Relaxed crystal structures

InSbSi2Te6 (P312), relaxed in r2SCAN+rVV10:
{"group": "P312", "cell": {"a": 7.115, "c": 7.265}, "sites": [["In", "1c", "1/3", "2/3", 0], ["Sb", "1e", "2/3", "1/3", 0], ["Si", "2g", 0, 0, 0.1591], ["Te", "6l", 0.3317, -0.0085, 0.2666]]}
